Relaxed structures from a DFT study of the reaction AlCl3(g) → AlCl2* + Cl* (dissociative adsorption; AlCl2 goes to the C atom and Cl to the Si atom) at an atom of a step's edge and the lower terrace's nearest (bare Si and bare C) on otherwise H-covered 4H-SiC(000-1) with bilayer steps

They can include metastable forms and reference structures, such as a clean host or a free molecule. Learned potentials proposed many of the starting structures, and made any amorphous part.

A slab (AlC80Cl3H70Si80), relaxed in r2SCAN+rVV10 with the first 96 atoms held:
234
Lattice="12.2996 0 0 0 21.3035 0 0 0 22.5" pbc="T T F"
H 0 0 6
H 3.075 0 6
H 6.15 0 6
H 9.225 0 6
H 1.537 2.663 6
H 4.612 2.663 6
H 7.687 2.663 6
H 10.762 2.663 6
H 0 5.326 6
H 3.075 5.326 6
H 6.15 5.326 6
H 9.225 5.326 6
H 1.537 7.989 6
H 4.612 7.989 6
H 7.687 7.989 6
H 10.762 7.989 6
H 0 10.652 6
H 3.075 10.652 6
H 6.15 10.652 6
H 9.225 10.652 6
H 1.537 13.315 6
H 4.612 13.315 6
H 7.687 13.315 6
H 10.762 13.315 6
H 0 15.978 6
H 3.075 15.978 6
H 6.15 15.978 6
H 9.225 15.978 6
H 1.537 18.641 6
H 4.612 18.641 6
H 7.687 18.641 6
H 10.762 18.641 6
Si 0 0 7.49
Si 3.075 0 7.49
Si 6.15 0 7.49
Si 9.225 0 7.49
Si 1.537 2.663 7.49
Si 4.612 2.663 7.49
Si 7.687 2.663 7.49
Si 10.762 2.663 7.49
Si 0 5.326 7.49
Si 3.075 5.326 7.49
Si 6.15 5.326 7.49
Si 9.225 5.326 7.49
Si 1.537 7.989 7.49
Si 4.612 7.989 7.49
Si 7.687 7.989 7.49
Si 10.762 7.989 7.49
Si 0 10.652 7.49
Si 3.075 10.652 7.49
Si 6.15 10.652 7.49
Si 9.225 10.652 7.49
Si 1.537 13.315 7.49
Si 4.612 13.315 7.49
Si 7.687 13.315 7.49
Si 10.762 13.315 7.49
Si 0 15.978 7.49
Si 3.075 15.978 7.49
Si 6.15 15.978 7.49
Si 9.225 15.978 7.49
Si 1.537 18.641 7.49
Si 4.612 18.641 7.49
Si 7.687 18.641 7.49
Si 10.762 18.641 7.49
C 0 1.775 8.117
C 3.075 1.775 8.117
C 6.15 1.775 8.117
C 9.225 1.775 8.117
C 1.537 4.438 8.117
C 4.612 4.438 8.117
C 7.687 4.438 8.117
C 10.762 4.438 8.117
C 0 7.101 8.117
C 3.075 7.101 8.117
C 6.15 7.101 8.117
C 9.225 7.101 8.117
C 1.537 9.764 8.117
C 4.612 9.764 8.117
C 7.687 9.764 8.117
C 10.762 9.764 8.117
C 0 12.427 8.117
C 3.075 12.427 8.117
C 6.15 12.427 8.117
C 9.225 12.427 8.117
C 1.537 15.09 8.117
C 4.612 15.09 8.117
C 7.687 15.09 8.117
C 10.762 15.09 8.117
C 0 17.753 8.117
C 3.075 17.753 8.117
C 6.15 17.753 8.117
C 9.225 17.753 8.117
C 1.537 20.416 8.117
C 4.612 20.416 8.117
C 7.687 20.416 8.117
C 10.762 20.416 8.117
Si 0.002 1.78 10.004
Si 3.077 1.773 9.998
Si 6.153 1.771 9.988
Si 9.225 1.779 10.004
Si 1.537 4.439 10
Si 4.616 4.424 9.994
Si 7.692 4.429 9.987
Si 10.764 4.439 10.001
Si 0 7.103 9.996
Si 3.088 7.078 10.032
Si 6.126 7.062 10.043
Si 9.223 7.098 9.999
Si 1.534 9.764 9.994
Si 4.603 9.769 9.994
Si 7.693 9.759 9.999
Si 10.764 9.763 9.999
Si -0.001 12.428 9.998
Si 3.071 12.433 9.995
Si 6.15 12.434 9.993
Si 9.227 12.428 9.997
Si 1.536 15.097 10.007
Si 4.612 15.098 10.006
Si 7.688 15.097 10.007
Si 10.762 15.095 10.007
Si 0 17.752 10.012
Si 3.075 17.753 10.012
Si 6.15 17.753 10.012
Si 9.226 17.752 10.012
Si 1.537 20.425 9.986
Si 4.613 20.426 9.987
Si 7.689 20.425 9.986
Si 10.763 20.426 9.986
C 6.162 3.537 10.534
C 1.538 0.888 10.59
C 4.615 0.889 10.588
C 7.688 0.888 10.589
C 10.764 0.89 10.591
C 3.074 3.542 10.582
C 0.002 3.556 10.593
C 9.227 3.554 10.591
C 1.53 6.219 10.578
C 7.69 6.205 10.586
C 10.762 6.218 10.583
C 0.001 8.878 10.631
C 3.078 8.881 10.619
C 9.224 8.875 10.633
C 1.538 11.538 10.629
C 4.613 11.546 10.623
C 7.685 11.537 10.627
C 10.761 11.537 10.63
C 0 14.2 10.628
C 3.074 14.203 10.627
C 6.15 14.204 10.627
C 9.224 14.199 10.628
C 0 19.539 10.566
C 3.075 19.539 10.566
C 6.151 19.539 10.566
C 9.226 19.539 10.566
C 4.602 6.166 10.726
C 6.142 8.863 10.658
C 1.537 16.872 10.662
C 4.612 16.873 10.662
C 7.688 16.872 10.662
C 10.762 16.87 10.662
H 6.19 3.504 11.625
H 1.543 0.887 11.691
H 4.62 0.897 11.689
H 7.678 0.89 11.69
H 10.763 0.885 11.692
H 3.051 3.51 11.682
H 0.009 3.562 11.694
H 9.215 3.56 11.692
H 1.509 6.189 11.675
H 7.719 6.161 11.684
H 10.766 6.2 11.683
H 0 19.588 11.66
H 3.075 19.588 11.66
H 6.151 19.588 11.66
H 9.226 19.588 11.66
Si 0.002 8.875 12.512
Si 3.08 8.938 12.485
Si 9.231 8.879 12.511
Si 6.135 9.024 12.502
Si 1.533 11.539 12.518
Si 10.764 11.529 12.52
Si 4.606 11.583 12.506
Si 7.693 11.556 12.512
Si 3.069 14.203 12.514
Si 6.153 14.204 12.514
Si 9.227 14.194 12.516
Si 12.298 14.191 12.516
Si 1.535 16.863 12.563
Si 4.612 16.864 12.563
Si 7.689 16.863 12.563
Si 10.762 16.86 12.563
Al 4.515 5.674 12.682
H 0.006 7.479 13.042
H 9.214 7.486 13.049
H 3.157 7.558 13.017
C 10.763 9.75 13.121
C 1.536 9.759 13.118
C 4.601 9.818 13.114
C 7.694 9.769 13.125
C 3.066 12.431 13.114
C 6.154 12.431 13.112
C 9.229 12.417 13.117
C 12.297 12.415 13.117
C 1.533 15.071 13.114
C 4.611 15.071 13.113
C 7.691 15.071 13.114
C 10.762 15.067 13.115
C 3.074 17.619 13.311
C 6.15 17.618 13.311
C 9.226 17.619 13.311
C 12.298 17.619 13.311
H 3.073 18.709 13.303
H 6.151 18.709 13.303
H 9.229 18.709 13.303
H 12.295 18.71 13.303
Cl 5.656 4.102 13.693
Cl 2.668 5.278 13.744
Cl 6.072 7.168 13.658
H 1.549 9.749 14.217
H 10.764 9.746 14.22
H 4.598 9.812 14.212
H 7.685 9.781 14.223
H -0.001 12.42 14.218
H 3.075 12.433 14.214
H 6.148 12.434 14.212
H 9.225 12.421 14.217
H 1.535 15.058 14.215
H 4.611 15.058 14.214
H 7.689 15.058 14.215
H 10.762 15.053 14.216
H -0.001 17.316 14.367
H 3.074 17.316 14.367
H 6.15 17.316 14.367
H 9.225 17.316 14.367

A slab (AlC80Cl3H70Si80), relaxed in r2SCAN+rVV10 with the first 96 atoms held:
234
Lattice="12.2996 0 0 0 21.3035 0 0 0 22.5" pbc="T T F"
H 0 0 6
H 3.075 0 6
H 6.15 0 6
H 9.225 0 6
H 1.537 2.663 6
H 4.612 2.663 6
H 7.687 2.663 6
H 10.762 2.663 6
H 0 5.326 6
H 3.075 5.326 6
H 6.15 5.326 6
H 9.225 5.326 6
H 1.537 7.989 6
H 4.612 7.989 6
H 7.687 7.989 6
H 10.762 7.989 6
H 0 10.652 6
H 3.075 10.652 6
H 6.15 10.652 6
H 9.225 10.652 6
H 1.537 13.315 6
H 4.612 13.315 6
H 7.687 13.315 6
H 10.762 13.315 6
H 0 15.978 6
H 3.075 15.978 6
H 6.15 15.978 6
H 9.225 15.978 6
H 1.537 18.641 6
H 4.612 18.641 6
H 7.687 18.641 6
H 10.762 18.641 6
Si 0 0 7.49
Si 3.075 0 7.49
Si 6.15 0 7.49
Si 9.225 0 7.49
Si 1.537 2.663 7.49
Si 4.612 2.663 7.49
Si 7.687 2.663 7.49
Si 10.762 2.663 7.49
Si 0 5.326 7.49
Si 3.075 5.326 7.49
Si 6.15 5.326 7.49
Si 9.225 5.326 7.49
Si 1.537 7.989 7.49
Si 4.612 7.989 7.49
Si 7.687 7.989 7.49
Si 10.762 7.989 7.49
Si 0 10.652 7.49
Si 3.075 10.652 7.49
Si 6.15 10.652 7.49
Si 9.225 10.652 7.49
Si 1.537 13.315 7.49
Si 4.612 13.315 7.49
Si 7.687 13.315 7.49
Si 10.762 13.315 7.49
Si 0 15.978 7.49
Si 3.075 15.978 7.49
Si 6.15 15.978 7.49
Si 9.225 15.978 7.49
Si 1.537 18.641 7.49
Si 4.612 18.641 7.49
Si 7.687 18.641 7.49
Si 10.762 18.641 7.49
C 0 1.775 8.117
C 3.075 1.775 8.117
C 6.15 1.775 8.117
C 9.225 1.775 8.117
C 1.537 4.438 8.117
C 4.612 4.438 8.117
C 7.687 4.438 8.117
C 10.762 4.438 8.117
C 0 7.101 8.117
C 3.075 7.101 8.117
C 6.15 7.101 8.117
C 9.225 7.101 8.117
C 1.537 9.764 8.117
C 4.612 9.764 8.117
C 7.687 9.764 8.117
C 10.762 9.764 8.117
C 0 12.427 8.117
C 3.075 12.427 8.117
C 6.15 12.427 8.117
C 9.225 12.427 8.117
C 1.537 15.09 8.117
C 4.612 15.09 8.117
C 7.687 15.09 8.117
C 10.762 15.09 8.117
C 0 17.753 8.117
C 3.075 17.753 8.117
C 6.15 17.753 8.117
C 9.225 17.753 8.117
C 1.537 20.416 8.117
C 4.612 20.416 8.117
C 7.687 20.416 8.117
C 10.762 20.416 8.117
Si 0 1.78 10.003
Si 3.075 1.779 10.003
Si 6.151 1.781 10.005
Si 9.224 1.781 10.004
Si 1.539 4.44 10
Si 4.613 4.429 10.019
Si 7.687 4.44 10.001
Si 10.762 4.439 10
Si -0.001 7.102 10.002
Si 3.061 7.11 10.011
Si 6.165 7.103 10.004
Si 9.23 7.102 9.996
Si 1.531 9.764 9.998
Si 4.599 9.761 9.996
Si 7.7 9.762 9.997
Si 10.765 9.762 9.998
Si 3.07 12.424 9.997
Si 6.149 12.422 9.996
Si 9.228 12.423 9.999
Si 12.298 12.425 9.998
Si 1.536 15.09 10.008
Si 4.612 15.089 10.008
Si 7.687 15.089 10.008
Si 10.762 15.09 10.008
Si -0.001 17.747 10.015
Si 3.075 17.747 10.015
Si 6.149 17.747 10.015
Si 9.224 17.747 10.015
Si 1.537 20.423 9.987
Si 4.613 20.424 9.987
Si 7.687 20.424 9.986
Si 10.762 20.424 9.987
C 4.616 6.228 10.447
C 1.537 0.888 10.59
C 4.612 0.889 10.591
C 7.688 0.888 10.591
C 10.762 0.889 10.591
C 0 3.556 10.591
C 3.071 3.552 10.596
C 6.155 3.554 10.6
C 9.225 3.556 10.593
C 1.534 6.215 10.589
C 7.695 6.221 10.577
C 10.762 6.216 10.583
C 3.067 8.882 10.629
C 6.15 8.879 10.637
C 9.228 8.877 10.626
C 12.298 8.875 10.631
C 1.535 11.535 10.63
C 4.611 11.532 10.628
C 7.686 11.53 10.633
C 10.762 11.534 10.63
C -0.001 14.195 10.629
C 3.074 14.193 10.629
C 6.149 14.191 10.629
C 9.223 14.192 10.63
C 0 19.536 10.568
C 3.075 19.536 10.567
C 6.15 19.536 10.567
C 9.224 19.536 10.567
C 1.537 16.865 10.664
C 4.612 16.864 10.664
C 7.686 16.864 10.664
C 10.761 16.865 10.664
H 1.538 0.885 11.692
H 4.612 0.886 11.692
H 7.687 0.883 11.692
H 10.762 0.885 11.692
H 0.001 3.559 11.692
H 3.071 3.554 11.695
H 6.159 3.559 11.701
H 9.218 3.565 11.694
H 1.536 6.192 11.689
H 7.722 6.194 11.674
H 10.757 6.196 11.682
H 0 19.584 11.662
H 3.075 19.585 11.661
H 6.15 19.585 11.661
H 9.224 19.585 11.661
Si 3.049 8.862 12.507
Si 6.135 8.915 12.493
Si 9.245 8.853 12.505
Si 12.297 8.866 12.514
Si 1.53 11.516 12.521
Si 4.608 11.518 12.511
Si 7.683 11.508 12.518
Si 10.764 11.514 12.521
Si 3.074 14.171 12.517
Si 6.149 14.167 12.516
Si 9.22 14.167 12.518
Si 12.297 14.173 12.517
Si 1.537 16.84 12.565
Si 4.612 16.838 12.565
Si 7.685 16.837 12.566
Si 10.759 16.838 12.566
H 3.035 7.468 13.014
H 9.279 7.458 13.008
H 12.297 7.466 13.034
C 1.528 9.743 13.121
C 4.596 9.719 13.126
C 7.688 9.693 13.135
C 10.763 9.74 13.119
C 3.073 12.389 13.118
C 6.147 12.383 13.118
C 9.219 12.382 13.121
C 12.296 12.4 13.117
C 1.537 15.045 13.115
C 4.612 15.041 13.115
C 7.684 15.041 13.116
C 10.757 15.042 13.116
C 3.075 17.594 13.314
C 6.149 17.593 13.314
C 9.222 17.593 13.315
C 12.297 17.592 13.315
H 3.077 18.684 13.303
H 6.149 18.683 13.302
H 9.22 18.684 13.302
H 12.296 18.682 13.304
Cl 4.358 5.18 13.736
Cl 7.785 5.406 14.139
Al 5.968 6.501 14.121
H 1.532 9.735 14.22
H 4.608 9.728 14.222
H 7.678 9.706 14.232
H 10.758 9.733 14.218
H 3.077 12.395 14.218
H 6.143 12.397 14.217
H 9.221 12.391 14.221
H 12.297 12.407 14.218
H 1.536 15.034 14.216
H 4.612 15.031 14.216
H 7.684 15.031 14.216
H 10.759 15.032 14.217
H 3.075 17.294 14.371
H 6.149 17.294 14.371
H 9.222 17.294 14.371
H 12.298 17.292 14.371
Cl 5.731 7.74 15.832
